Relaxed structures from a DFT study of these cases:
- tetrakis(dimethylamido)hafnium adsorbed on a full inhibitor layer of acetylacetone (enol) (bound by Hacac + OH* → C5H7O2* + H2O; 4.1 per nm²) on amorphous MoO3 with 4.1 OH per nm² (a model of molybdenum's native oxide)
- the reaction [C5H7O2]* + Hf(NMe2)4 → NMe2* + [C5H7O2]Hf(NMe2)3* (Hf(NMe2)4 = tetrakis(dimethylamido)hafnium) at a full inhibitor layer of acetylacetone (enol) (bound by Hacac + OH* → C5H7O2* + H2O; 4.1 per nm²) on amorphous MoO3 with 4.1 OH per nm² (a model of molybdenum's native oxide)
- the reaction Hf(NMe2)4 → Hf(NMe2)3* + NMe2* (Hf(NMe2)4 = tetrakis(dimethylamido)hafnium) at a full inhibitor layer of acetylacetone (enol) (bound by Hacac + OH* → C5H7O2* + H2O; 4.1 per nm²) on amorphous MoO3 with 4.1 OH per nm² (a model of molybdenum's native oxide)
- tetrakis(dimethylamido)hafnium adsorbed on a full inhibitor layer of acetylacetone (enol) (bound by Hacac + OH* → C5H7O2* + H2O; 4.1 per nm²), less one molecule per cell, on amorphous MoO3 with 4.1 OH per nm² (a model of molybdenum's native oxide)
- the reaction [C5H7O2]* + Hf(NMe2)4 → NMe2* + [C5H7O2]Hf(NMe2)3* (Hf(NMe2)4 = tetrakis(dimethylamido)hafnium) at a full inhibitor layer of acetylacetone (enol) (bound by Hacac + OH* → C5H7O2* + H2O; 4.1 per nm²), less one molecule per cell, on amorphous MoO3 with 4.1 OH per nm² (a model of molybdenum's native oxide)
- the reaction O-H* + Hf(NMe2)4 → O-Hf(NMe2)3* + HNMe2 (Hf(NMe2)4 = tetrakis(dimethylamido)hafnium) at a full inhibitor layer of acetylacetone (enol) (bound by Hacac + OH* → C5H7O2* + H2O; 4.1 per nm²), less one molecule per cell, on amorphous MoO3 with 4.1 OH per nm² (a model of molybdenum's native oxide)

They can include metastable forms and reference structures, such as a clean host or a free molecule. Learned potentials proposed many of the starting structures, and made any amorphous part.

A slab (C38H66HfMo24N4O81), relaxed in r2SCAN+rVV10 with the first 43 atoms held:
214
Lattice="13 0 0 -6.5 11.2583 0 0 0 35" pbc="T T F"
O -2.151 4.494 6
O -0.95 9.185 7.228
O 8.567 1.091 7.396
Mo -2.117 4.834 7.626
O -1.539 6.527 7.747
O 6.435 5.624 7.984
O 9.152 5.327 8.115
O -0.499 4.087 8.322
O 10.257 3.019 8.429
O 5.813 8.746 8.506
O 2.169 2.164 8.592
O 3.189 4.625 8.637
Mo -1.074 8.255 8.609
O 0.763 7.199 8.722
Mo 8.963 1.84 8.828
O 2.924 8.847 8.979
O 7.749 3.328 9.081
Mo 7.602 5.463 9.164
O -2.623 8.65 9.317
O 4.824 2.537 9.488
Mo 2.947 3.269 9.6
O 0.022 9.267 9.84
O 9.829 0.616 9.915
O -0.38 1.605 9.936
O 7.693 7.056 9.885
Mo 1.635 8.255 9.87
Mo -0.291 3.282 9.985
O -5.095 9.765 10.029
O 7.378 1.193 10.089
Mo 6.277 8.704 10.109
O -2.503 11.09 10.23
Mo 6.331 2.698 10.397
O 1.331 3.843 10.587
O 6.424 4.612 10.554
O -1.199 6.78 10.633
O 5.244 7.024 10.683
O 5.21 9.742 10.908
Mo -3.538 9.984 10.949
O 9.081 5.018 10.977
O -1.529 3.874 11.064
O 2.178 7.141 11.236
O 3.85 4.557 11.278
O 2.118 9.838 11.312
O 3.005 2.092 11.417
Mo 8.986 0.258 11.646
O 9.17 2.427 11.667
Mo 4.909 5.769 11.911
O 5.951 2.464 12.05
O -2.689 8.605 12.014
Mo 9.707 4.038 12.249
Mo -1.514 7.189 12.268
O -4.13 10.905 12.355
O 7.337 8.436 12.504
O 10.239 0.185 12.754
O 7.469 0.558 12.833
O 0.689 2.013 12.827
O 0.114 7.728 12.757
O -2.092 5.618 12.876
Mo 2.572 1.647 13.022
O 6.138 5.191 13.051
O 3.933 6.725 13.098
Mo 2.025 7.172 13.193
O 4.409 0.8 13.461
O 11.205 2.942 13.632
O 8.602 4.239 13.583
Mo 6.101 1.189 13.913
O 1.556 5.727 13.923
O 3.043 2.94 13.998
Mo 7.341 8.305 14.235
O 2.174 8.429 14.326
Mo -0.347 2.314 14.377
O 6.35 2.845 14.637
O -1.821 7.524 14.556
O 7.655 6.601 14.688
O 1.388 0.774 14.791
H 8.674 2.174 14.781
O 5.788 8.679 14.771
Mo 6.903 4.75 14.965
O 0.419 3.594 15.116
O -4.453 9.417 15.246
O 6.303 0.184 15.255
H 10.063 1.214 15.271
H 8.435 0.517 15.385
C 9.029 1.423 15.492
O 5.5 5.234 15.775
O 11.98 1.334 15.888
O -1.712 5.118 15.861
H 2.777 6.022 16.004
O 3.664 0.309 16.148
Mo -1.522 6.777 16.094
Mo -4.437 11.059 16.148
O 8.01 4.464 16.23
O 0.438 6.731 16.168
H 3.474 7.596 16.442
C 2.726 6.85 16.706
C 1.361 7.453 16.719
H 6.724 2.031 16.845
C 8.871 1.964 16.854
O -3.319 7.084 16.858
O -1.203 8.785 16.869
O 6.673 10.481 16.92
H 2.058 3.998 17.093
O 1.382 1.54 17.173
C 1.113 8.668 17.325
C -0.156 9.271 17.374
O 3.963 10.835 17.377
Mo 11.939 0.372 17.498
C 7.608 2.111 17.458
O 9.931 2.225 17.493
H 7.31 6.54 17.547
H 7.39 8.302 17.547
H 2.957 6.472 17.707
H 1.957 9.221 17.712
H -1.064 11.163 17.659
H 5.079 8.599 17.76
C -3.794 7.323 18.023
C 2.01 2.162 18.108
C 1.828 3.638 18.099
C 7.727 7.403 18.071
C -0.311 10.538 18.134
O -1.05 6.565 18.239
O -4.04 10.587 18.161
H 0.637 11.057 18.214
H 0.778 3.892 18.275
H 5.359 2.192 18.672
O 10.354 4.414 18.698
O 11.865 1.805 18.818
C 7.474 2.18 18.805
H 2.466 4.133 18.828
C 4.763 8.517 18.8
H 3.73 8.868 18.839
C 2.788 1.498 19.043
C 2.9 0.099 19.077
H 7.365 7.45 19.094
H 4.789 7.471 19.097
H -0.649 10.287 19.143
C -1.659 7.102 19.203
C -3.008 7.48 19.157
C 6.134 2.189 19.434
Mo 10.422 2.909 19.399
O 5.812 10.601 19.399
O 8.509 2.165 19.654
C 5.622 9.365 19.696
H 3.244 2.063 19.843
H 7.74 4.407 19.784
H 2.518 10.988 19.904
H -2.538 9.761 19.985
H 6.025 1.302 20.062
H 6.023 3.054 20.092
H -3.497 7.809 20.062
H 8.821 5.732 20.169
H 0.001 7.927 20.216
H 1.269 9.8 20.298
C -2.975 10.715 20.262
O -0.953 3.71 20.451
C -0.857 7.293 20.457
C 8.319 4.859 20.585
H 4.272 0.115 20.701
H 1.37 4.604 20.702
C 2.059 10.433 20.724
H -0.46 6.328 20.777
C 6.148 8.723 20.824
H 5.863 7.683 20.922
H -3.759 10.547 21.011
H 2.822 9.752 21.135
O 10.507 1.627 21.19
C -0.077 3.098 21.16
N 9.31 3.929 21.155
H -1.43 7.748 21.266
H 7.627 5.201 21.361
C 1.126 3.92 21.512
H -2.386 5.542 21.597
N 8.044 0.06 21.746
C -0.212 1.824 21.705
C 11.57 1.168 21.786
H 1.979 3.289 21.756
C 7.092 9.19 21.783
H 4.527 2.462 21.935
O -5.481 10.35 21.877
H 4.827 10.356 22.021
Hf 8.415 2.05 22.098
C 10.114 4.71 22.098
H 5.429 0.957 22.192
H 0.627 1.38 22.217
H 0.889 4.521 22.395
H -4.341 7.907 22.478
H 0.129 9.928 22.488
C 5.28 1.967 22.573
N 6.529 2.687 22.608
H -2.133 4.096 22.584
H 5.709 4.648 22.667
C 4.859 11.247 22.656
H 7.05 7.232 22.785
C 7.63 8.155 22.762
C 0.977 10.541 22.833
H 9.465 5.126 22.879
H 10.395 0.074 23.162
C 6.348 3.971 23.257
H 1.717 9.852 23.27
H 7.307 4.47 23.419
H 5.673 11.123 23.363
H 4.836 1.885 23.577
H 0.61 11.185 23.636
H 11.168 2.498 23.781
H 7.673 8.592 23.76
N 9.088 2.183 24.05
H 5.872 3.856 24.242
C 10.421 2.414 24.569
H 7.165 1.86 24.861
H 10.743 1.597 25.233
C 8.196 1.996 25.185
H 10.461 3.341 25.162
H 8.486 1.117 25.781
H 8.228 2.864 25.861

A slab (C38H66HfMo24N4O81), relaxed in r2SCAN+rVV10 with the first 43 atoms held:
214
Lattice="13 0 0 -6.5 11.2583 0 0 0 35" pbc="T T F"
O -2.151 4.494 6
O -0.95 9.185 7.228
O 8.567 1.091 7.396
Mo -2.117 4.834 7.626
O -1.539 6.527 7.747
O 6.435 5.624 7.984
O 9.152 5.327 8.115
O -0.499 4.087 8.322
O 10.257 3.019 8.429
O 5.813 8.746 8.506
O 2.169 2.164 8.592
O 3.189 4.625 8.637
Mo -1.074 8.255 8.609
O 0.763 7.199 8.722
Mo 8.963 1.84 8.828
O 2.924 8.847 8.979
O 7.749 3.328 9.081
Mo 7.602 5.463 9.164
O -2.623 8.65 9.317
O 4.824 2.537 9.488
Mo 2.947 3.269 9.6
O 0.022 9.267 9.84
O 9.829 0.616 9.915
O -0.38 1.605 9.936
O 7.693 7.056 9.885
Mo 1.635 8.255 9.87
Mo -0.291 3.282 9.985
O -5.095 9.765 10.029
O 7.378 1.193 10.089
Mo 6.277 8.704 10.109
O -2.503 11.09 10.23
Mo 6.331 2.698 10.397
O 1.331 3.843 10.587
O 6.424 4.612 10.554
O -1.199 6.78 10.633
O 5.244 7.024 10.683
O 5.21 9.742 10.908
Mo -3.538 9.984 10.949
O 9.081 5.018 10.977
O -1.529 3.874 11.064
O 2.178 7.141 11.236
O 3.85 4.557 11.278
O 2.118 9.838 11.312
O 3.006 2.09 11.416
Mo 8.987 0.258 11.646
O 9.171 2.427 11.669
Mo 4.908 5.769 11.911
O 5.95 2.462 12.05
O -2.688 8.605 12.015
Mo 9.708 4.04 12.25
Mo -1.512 7.19 12.268
O -4.13 10.904 12.355
O 7.337 8.433 12.503
O 10.24 0.185 12.755
O 7.469 0.557 12.832
O 0.692 2.006 12.831
O 0.115 7.732 12.754
O -2.092 5.619 12.876
Mo 2.577 1.649 13.022
O 6.136 5.19 13.052
O 3.933 6.726 13.098
Mo 2.026 7.175 13.193
O 4.406 0.801 13.468
O 11.209 2.948 13.632
O 8.602 4.241 13.583
Mo 6.103 1.189 13.913
O 1.552 5.73 13.92
O 3.044 2.948 13.991
Mo 7.343 8.303 14.234
O 2.174 8.43 14.329
Mo -0.345 2.319 14.377
O 6.353 2.843 14.636
O -1.81 7.519 14.558
O 7.655 6.599 14.689
O 1.401 0.779 14.801
H 8.679 2.173 14.774
O 5.791 8.677 14.77
Mo 6.905 4.748 14.967
O 0.426 3.597 15.116
O -4.448 9.417 15.24
O 6.305 0.183 15.254
H 10.069 1.221 15.275
H 8.443 0.519 15.388
C 9.033 1.428 15.49
O 5.503 5.227 15.781
O 11.985 1.338 15.886
O -1.705 5.116 15.868
H 2.781 6.004 16.01
Mo -1.513 6.775 16.098
O 3.666 0.306 16.165
O 8.014 4.462 16.229
O 0.448 6.722 16.175
Mo -4.435 11.053 16.152
H 3.486 7.576 16.441
C 2.736 6.834 16.71
C 1.373 7.441 16.724
H 6.721 2.011 16.847
C 8.87 1.976 16.85
O -3.312 7.088 16.856
O -1.186 8.784 16.866
O 6.671 10.469 16.909
H 2.024 3.981 17.113
O 1.357 1.514 17.198
C 1.129 8.657 17.329
C -0.138 9.265 17.375
O 3.972 10.866 17.396
Mo 11.96 0.381 17.501
C 7.605 2.103 17.457
O 9.925 2.266 17.482
H 7.382 8.268 17.51
H 7.323 6.506 17.572
H 2.969 6.458 17.711
H 1.974 9.208 17.717
H -1.044 11.158 17.657
H 5.088 8.627 17.764
C -3.791 7.324 18.02
C 1.992 2.143 18.126
C 1.797 3.617 18.118
C 7.729 7.392 18.066
C -0.292 10.532 18.135
O -1.045 6.573 18.244
O -4.039 10.572 18.169
H 0.656 11.049 18.217
H 0.744 3.86 18.292
H 5.36 2.179 18.673
O 10.351 4.436 18.7
O 11.86 1.827 18.812
C 7.474 2.177 18.803
H 2.428 4.118 18.849
C 4.776 8.547 18.806
H 3.746 8.904 18.851
C 2.788 1.485 19.048
C 2.906 0.085 19.081
H 4.797 7.5 19.103
H 7.367 7.468 19.087
H -0.633 10.282 19.143
C -1.658 7.111 19.205
C -3.008 7.483 19.156
C 6.135 2.184 19.435
Mo 10.417 2.927 19.394
O 5.843 10.624 19.397
O 8.512 2.169 19.65
C 5.645 9.389 19.697
H 3.252 2.052 19.842
H 7.732 4.406 19.765
H 2.526 10.992 19.912
H -2.519 9.752 19.982
H 6.031 1.301 20.07
H 6.021 3.054 20.086
H -3.5 7.815 20.059
H 8.792 5.744 20.164
H 0.005 7.932 20.218
H 1.282 9.801 20.316
C -2.953 10.707 20.261
O -0.958 3.735 20.451
C -0.86 7.309 20.461
C 8.298 4.863 20.573
H 4.298 0.11 20.686
H 1.332 4.675 20.726
C 2.072 10.438 20.735
H -0.474 6.344 20.793
C 6.17 8.747 20.825
H 5.881 7.708 20.925
H -3.728 10.544 21.021
N 9.297 3.943 21.147
H 2.839 9.761 21.144
O 10.51 1.647 21.187
C -0.078 3.124 21.153
H 7.595 5.193 21.344
H -1.434 7.776 21.262
C 1.126 3.944 21.504
H -2.415 5.571 21.579
C -0.207 1.847 21.694
H 1.995 3.31 21.679
N 8.059 0.066 21.757
C 11.576 1.191 21.782
C 7.114 9.213 21.785
H 4.528 2.44 21.95
O -5.46 10.373 21.882
H 4.835 10.378 22.022
Hf 8.422 2.061 22.099
C 10.095 4.737 22.086
H 5.445 0.943 22.207
H 0.636 1.404 22.202
H 0.919 4.487 22.432
H -4.348 7.866 22.422
H 0.165 9.924 22.519
C 5.289 1.952 22.585
N 6.532 2.684 22.613
H -2.145 4.133 22.573
C 11.37 0.013 22.655
H 5.692 4.637 22.67
H 7.034 7.278 22.825
C 7.655 8.172 22.756
H 9.442 5.151 22.865
C 1.008 10.55 22.853
H 10.41 0.099 23.166
C 6.342 3.968 23.258
H 1.759 9.872 23.291
H 7.297 4.478 23.412
H 5.689 11.149 23.358
H 4.85 1.87 23.592
H 7.771 8.623 23.742
H 0.639 11.195 23.654
H 11.176 2.536 23.765
N 9.101 2.207 24.047
H 5.874 3.853 24.247
C 10.434 2.449 24.558
H 7.185 1.875 24.87
H 10.471 3.379 25.147
H 10.767 1.637 25.222
C 8.216 2.02 25.188
H 8.516 1.147 25.788
H 8.245 2.892 25.859

A slab (C33H60HfMo24N4O80), relaxed in r2SCAN+rVV10 with the first 43 atoms held:
202
Lattice="13 0 0 -6.5 11.2583 0 0 0 35" pbc="T T F"
O -2.151 4.494 6
O -0.95 9.185 7.228
O 8.567 1.091 7.396
Mo -2.117 4.834 7.626
O -1.539 6.527 7.747
O 6.435 5.624 7.984
O 9.152 5.327 8.115
O -0.499 4.087 8.322
O 10.257 3.019 8.429
O 5.813 8.746 8.506
O 2.169 2.164 8.592
O 3.189 4.625 8.637
Mo -1.074 8.255 8.609
O 0.763 7.199 8.722
Mo 8.963 1.84 8.828
O 2.924 8.847 8.979
O 7.749 3.328 9.081
Mo 7.602 5.463 9.164
O -2.623 8.65 9.317
O 4.824 2.537 9.488
Mo 2.947 3.269 9.6
O 0.022 9.267 9.84
O 9.829 0.616 9.915
O -0.38 1.605 9.936
O 7.693 7.056 9.885
Mo 1.635 8.255 9.87
Mo -0.291 3.282 9.985
O -5.095 9.765 10.029
O 7.378 1.193 10.089
Mo 6.277 8.704 10.109
O -2.503 11.09 10.23
Mo 6.331 2.698 10.397
O 1.331 3.843 10.587
O 6.424 4.612 10.554
O -1.199 6.78 10.633
O 5.244 7.024 10.683
O 5.21 9.742 10.908
Mo -3.538 9.984 10.949
O 9.081 5.018 10.977
O -1.529 3.874 11.064
O 2.178 7.141 11.236
O 3.85 4.557 11.278
O 2.118 9.838 11.312
O 3.039 2.071 11.482
Mo 9.026 0.251 11.623
O 9.125 2.435 11.675
Mo 4.89 5.778 11.91
O -2.695 8.592 12.024
O 5.97 2.45 12.055
Mo 9.669 4.043 12.267
Mo -1.529 7.183 12.268
O -4.094 10.89 12.359
O 7.354 8.395 12.461
O 10.308 0.19 12.696
O 7.534 0.553 12.821
O 0.098 7.703 12.802
O -2.109 5.624 12.873
O 0.795 1.905 13.007
O 6.14 5.206 13.033
Mo 2.774 1.662 13.141
O 3.898 6.689 13.113
Mo 1.95 7.025 13.217
O 11.116 2.981 13.51
O 4.527 0.804 13.592
O 8.568 4.326 13.585
O 1.475 5.501 13.766
Mo 6.268 1.202 13.962
O 3.154 3.074 13.967
Mo -0.539 2.138 14.226
Mo 7.349 8.428 14.187
O 2.102 8.104 14.515
O 6.487 2.863 14.626
O -1.923 7.474 14.657
O 5.94 9.287 14.722
O 7.303 6.76 14.779
O 2.069 0.625 14.898
O 11.822 0.563 14.989
Mo 6.817 4.794 14.954
O -4.221 9.222 15.066
O 6.652 0.274 15.311
O 0.054 3.064 15.494
H 8.736 2.568 15.616
O -2.211 4.964 15.674
O 5.347 5.061 15.744
H 9.455 0.986 15.922
H 3.082 6.246 16.044
O 0.133 6.159 16.135
Mo -1.814 6.542 16.121
O -2.24 10.873 16.111
O 7.928 4.638 16.226
Mo -3.9 10.764 16.167
C 9.331 1.999 16.321
H 2.16 4.764 16.308
H 10.307 2.476 16.417
Mo 5.48 10.674 16.482
C 2.379 5.749 16.717
C 1.136 6.564 16.839
H 6.777 2.493 16.903
O 4.269 9.563 16.857
O 7.089 10.151 16.929
O -3.54 7.01 16.978
O -1.138 8.255 17.216
O 2.129 1.164 17.322
H 6.841 6.555 17.368
C 1.108 7.699 17.63
H 0.039 10.63 17.552
C 8.675 1.905 17.65
H 2.878 5.672 17.686
C -0.005 8.545 17.704
O 11.737 0.714 17.769
C 7.302 2.15 17.779
H 4.715 2.411 17.953
H 7.328 8.135 17.957
H 0.486 2.973 18.133
C 8.847 6.647 18.065
C 7.415 7.063 18.144
H 2.031 8.013 18.094
O -3.658 9.992 18.089
H 10.852 0.987 18.155
O -1.423 5.743 18.16
C 0.11 9.883 18.349
C 1.744 1.316 18.534
O 9.406 1.522 18.635
H 2.073 3.396 18.743
H 4.666 0.842 18.773
C 5.062 1.86 18.826
C 6.548 1.792 18.876
C 1.251 2.685 18.859
H 1.047 10.013 18.888
H -0.736 10.041 19.02
C -2.204 5.59 19.131
C 9.438 5.973 19.11
H 6.986 6.811 19.114
H 4.063 8.588 19.213
C -4.088 10.335 19.241
C 1.82 0.313 19.497
H 4.679 2.31 19.743
H 0.855 2.749 19.87
O 7.042 1.311 19.977
H 8.83 5.738 19.972
H -1.527 3.89 20.201
H -4.603 8.517 20.198
C 3.834 8.635 20.284
H -2.897 8.904 20.269
C -3.896 9.338 20.336
C -1.622 4.967 20.365
H 2.833 8.226 20.42
O 2.867 10.782 20.367
H 1.5 0.532 20.504
H -0.622 5.371 20.527
O 8.844 3.272 20.653
C 3.86 10.069 20.699
Mo 8.858 1.591 20.76
H 4.566 8.037 20.824
H 6.419 4.418 21.087
H -2.248 5.112 21.243
O 10.828 1.594 21.251
H -4.046 9.784 21.317
H -0.332 10.251 21.381
C 4.965 10.581 21.408
H 4.13 0.457 21.46
C 11.631 0.67 21.669
H 5.735 9.895 21.732
H 5.188 3.373 21.819
H 0.245 2.028 21.998
C 5.91 4.169 22.035
O 8.271 1.214 22.346
H 5.333 5.058 22.343
C -0.227 1.174 22.487
H 8.343 5.142 22.54
C -0.32 10.351 22.479
C 4.282 0.521 22.552
H 0.511 0.401 22.695
H 0.712 10.209 22.806
N 5.67 0.371 22.911
H 3.892 1.482 22.898
H -0.921 9.523 22.889
H -2.839 10.987 23.007
N 6.838 3.749 23.054
H -0.628 1.54 23.437
C 7.762 4.798 23.41
H 7.242 5.678 23.826
Hf 6.727 1.88 23.888
H 2.785 11.247 24.128
H 8.472 4.446 24.163
H 5.103 4.44 24.92
C 9.312 0.486 25.098
H 10.285 1.001 25.183
N 8.207 1.407 25.247
N 5.193 2.368 25.181
H 3.55 3.692 25.354
C 4.64 3.656 25.521
H 4.983 0.342 25.701
H 3.486 1.284 25.818
H 2.799 10.971 25.882
C 4.578 1.322 25.97
C 8.24 2.02 26.561
H 4.797 3.905 26.584
H 9.17 2.589 26.719
H 7.397 2.702 26.69
H 4.744 1.467 27.05
H 8.189 1.265 27.36

A slab (C25H36Mo24O80), relaxed in r2SCAN+rVV10 with the first 43 atoms held:
165
Lattice="13 0 0 -6.5 11.2583 0 0 0 30" pbc="T T F"
O -2.151 4.494 6
O -0.95 9.185 7.229
O 8.567 1.091 7.396
Mo -2.117 4.834 7.626
O -1.539 6.527 7.747
O 6.435 5.624 7.984
O 9.152 5.327 8.115
O -0.499 4.087 8.322
O 10.257 3.019 8.43
O 5.813 8.746 8.506
O 2.169 2.164 8.592
O 3.189 4.625 8.637
Mo -1.074 8.255 8.609
O 0.763 7.199 8.722
Mo 8.963 1.84 8.828
O 2.924 8.847 8.979
O 7.749 3.328 9.081
Mo 7.602 5.463 9.164
O -2.623 8.65 9.317
O 4.824 2.537 9.488
Mo 2.947 3.269 9.6
O 0.022 9.267 9.84
O 9.829 0.616 9.915
O -0.38 1.605 9.937
O 7.693 7.056 9.885
Mo 1.635 8.255 9.87
Mo -0.291 3.282 9.985
O -5.095 9.765 10.029
O 7.378 1.193 10.089
Mo 6.277 8.704 10.109
O -2.503 11.09 10.23
Mo 6.331 2.698 10.397
O 1.331 3.843 10.587
O 6.424 4.612 10.554
O -1.199 6.78 10.633
O 5.244 7.024 10.683
O 5.21 9.742 10.908
Mo -3.538 9.984 10.949
O 9.081 5.018 10.977
O -1.529 3.874 11.064
O 2.178 7.141 11.236
O 3.85 4.557 11.278
O 2.118 9.838 11.312
O 3.023 2.077 11.435
Mo 9.011 0.253 11.634
O 9.159 2.43 11.62
Mo 4.904 5.771 11.916
O 5.956 2.441 12.05
O -2.668 8.628 12.043
Mo 9.699 4.022 12.235
Mo -1.521 7.199 12.261
O 7.447 8.312 12.345
O -4.114 10.908 12.345
O 10.291 0.199 12.711
O 0.097 7.707 12.799
O 7.522 0.57 12.857
O 0.72 1.988 12.876
O -2.164 5.682 12.912
O 6.151 5.222 13.035
Mo 2.689 1.678 13.077
O 3.895 6.68 13.119
Mo 1.995 7.09 13.227
O 11.148 3.054 13.525
O 4.442 0.841 13.579
O 8.59 4.19 13.575
O 3.071 3.07 13.941
O 1.472 5.64 13.919
Mo 6.197 1.204 13.959
Mo 7.474 8.179 14.073
Mo -0.475 2.268 14.24
O 2.126 8.289 14.417
O 6.422 2.861 14.618
O 7.867 6.509 14.619
O 5.905 8.494 14.583
O -1.859 7.613 14.739
O 1.704 0.726 14.775
Mo 7.034 4.736 14.965
O -4.319 9.318 15.022
O 6.463 0.256 15.326
O 11.777 0.889 15.287
O 0.226 3.351 15.305
O 5.599 5.289 15.689
O -1.973 5.18 15.918
H 2.564 5.853 16.115
Mo -4.316 10.87 16.06
O 3.797 0.001 16.311
O 8.006 4.366 16.309
Mo -1.715 6.808 16.257
O 0.249 6.625 16.399
O 6.692 10.217 16.497
O 3.978 9.898 16.633
H 3.342 7.357 16.675
Mo 5.175 11.054 16.811
H 5.762 1.947 16.902
C 2.554 6.631 16.876
C 1.218 7.3 16.927
O -3.543 7.198 16.975
O 1.412 1.272 17.182
H 5.249 3.629 17.198
O -1.283 8.7 17.28
H 7.11 8.104 17.377
C 1.058 8.529 17.537
O 10.422 1.302 17.568
H 6.896 6.369 17.568
C 5.551 2.687 17.668
H 1.532 3.755 17.712
C -0.178 9.185 17.658
H 2.751 6.169 17.85
H 1.95 9.05 17.857
H 0.623 11.142 17.938
C 7.353 7.256 18.017
C 8.828 7.045 18.089
O -4.253 10.186 18.074
H -1.147 11.03 18.09
O 7.796 2.224 18.236
C 1.816 1.733 18.292
H 4.716 2.342 18.284
C -0.203 10.536 18.305
O 10.031 3.871 18.351
O -1.403 6.293 18.43
C 6.739 2.917 18.523
C 1.385 3.13 18.596
O 5.655 11.138 18.696
Mo 9.664 2.307 18.8
H 0.307 3.13 18.792
H 6.506 10.697 18.809
H 6.923 7.406 19.008
C -3.811 10.846 19.079
C 2.569 0.972 19.204
C -3.567 6.685 19.279
C -2.212 6.309 19.384
H -0.072 10.43 19.387
H 1.904 3.544 19.46
C 6.688 3.77 19.618
H -2.446 9.38 19.747
H 5.779 4.337 19.765
O 9.111 0.505 19.879
H 2.935 1.444 20.105
O 11.181 2.231 20.111
H 8.811 6.624 20.162
C -3.213 10.026 20.177
H 2.419 9.22 20.457
O 8.748 3.126 20.577
C 7.668 3.793 20.615
H -3.977 9.364 20.592
C -1.707 5.838 20.723
H -0.618 5.831 20.723
H -2.068 4.817 20.887
C 3.111 11.178 20.875
H 0.597 1.524 21.039
H -2.795 10.648 20.967
C 11.494 1.467 21.103
C 2.443 9.908 21.305
H -2.082 6.462 21.536
C 10.749 0.394 21.552
H 1.404 10.121 21.566
C -0.198 1.813 21.734
H 6.602 5.271 21.775
H -0.128 2.892 21.877
C 7.436 4.579 21.872
H 8.346 5.121 22.13
H 2.943 9.439 22.149
H 4.622 11.094 22.398
H -0.051 1.295 22.679
H 7.231 3.886 22.691
